Relaxed structures: Pm-3m SrHg(111) on Fm-3m Au(111)

1 cell of SrHg(111) on 4 of Au(111), with [01-1] along [10-1]; the film is strained by +4.1% and +4.1% in the plane and −1.9% along its normal. The learned potential PET-MAD placed the film on the substrate, for up to three pairs of terminations. DFT then relaxed up to 6 Å on each side of the interface, with the rest of the substrate held and the rest of the film rigid, and the same atoms of each slab alone.

The interface (20 Au, 6 Hg and 6 Sr atoms), relaxed in r2SCAN+rVV10:
32
Lattice="5.8147 0 0 -2.9074 5.0357 0 0 0 38.4" pbc="T T F"
Au 0.001 1.676 7.353
Au 2.909 1.676 7.353
Au -1.452 4.194 7.353
Au 1.455 4.194 7.353
Au 1.454 2.514 9.78
Au 4.361 2.514 9.78
Au 0 5.032 9.78
Au 2.908 5.032 9.78
Au 1.454 0.839 12.152
Au 4.361 0.839 12.152
Au 0 3.357 12.152
Au 2.907 3.357 12.152
Au 0.004 1.681 14.51
Au 2.935 1.68 14.505
Au -1.436 4.178 14.506
Au 1.473 4.19 14.479
Au 1.498 2.528 16.87
Au -2.885 5.007 16.87
Au 0.058 5.012 16.861
Au -1.409 2.502 17.128
Hg 1.496 0.827 19.138
Sr 1.485 4.192 19.621
Hg -1.455 2.535 20.902
Sr 1.489 0.835 22.236
Hg 1.455 4.213 23.136
Sr -1.393 2.499 24.324
Hg 1.514 0.821 25.442
Sr 1.516 4.176 26.572
Hg -1.392 2.496 27.674
Sr 1.518 0.826 28.76
Hg 1.519 4.179 29.947
Sr -1.39 2.505 30.954

The strained slab of Pm-3m SrHg(111) alone (6 Hg and 6 Sr atoms), relaxed in r2SCAN+rVV10:
12
Lattice="5.8147 0 0 -2.9074 5.0357 0 0 0 25.6" pbc="T T F"
Hg 1.412 0.882 6.984
Sr 1.445 4.22 7.667
Hg -1.378 2.492 8.686
Sr 1.464 0.851 10.05
Hg 1.421 4.233 11.015
Sr -1.422 2.517 12.147
Hg 1.485 0.838 13.265
Sr 1.487 4.194 14.395
Hg -1.422 2.513 15.497
Sr 1.489 0.843 16.583
Hg 1.49 4.196 17.771
Sr -1.419 2.522 18.777

The interface (20 Au, 6 Hg and 6 Sr atoms), relaxed in r2SCAN+rVV10:
32
Lattice="5.8147 0 0 -2.9074 5.0357 0 0 0 38.4" pbc="T T F"
Au 0.001 1.676 7.446
Au 2.909 1.676 7.446
Au -1.452 4.194 7.446
Au 1.455 4.194 7.446
Au 1.454 2.514 9.874
Au 4.361 2.514 9.874
Au 0 5.032 9.874
Au 2.908 5.032 9.874
Au 1.454 0.839 12.245
Au 4.361 0.839 12.245
Au 0 3.357 12.245
Au 2.907 3.357 12.245
Au 2.923 1.734 14.552
Au -1.496 4.152 14.552
Au 1.512 4.161 14.553
Au 0.016 1.667 14.882
Au 0.001 5.029 16.577
Au -1.367 2.431 17.547
Au 1.486 2.445 17.502
Au -2.857 4.985 17.522
Sr 0.075 4.924 19.311
Hg 2.961 3.26 19.971
Sr 0.055 1.578 20.987
Hg 0.036 4.938 22.417
Sr 2.962 3.251 23.278
Hg 0.061 1.57 24.442
Sr 0.061 4.927 25.56
Hg 2.963 3.245 26.692
Sr 0.061 1.571 27.71
Hg 0.062 4.932 28.96
Sr 2.97 3.255 30.024
Hg 0.059 1.578 30.885

The strained slab of Pm-3m SrHg(111) alone (6 Hg and 6 Sr atoms), relaxed in r2SCAN+rVV10:
12
Lattice="5.8147 0 0 -2.9074 5.0357 0 0 0 25.6" pbc="T T F"
Sr 0.052 4.925 6.811
Hg 2.944 3.255 7.892
Sr 0.057 1.565 9.045
Hg 0.069 4.915 10.079
Sr 2.966 3.242 11.225
Hg 0.054 1.567 12.334
Sr 0.054 4.924 13.451
Hg 2.956 3.242 14.584
Sr 0.054 1.567 15.602
Hg 0.055 4.928 16.852
Sr 2.963 3.252 17.916
Hg 0.052 1.575 18.777
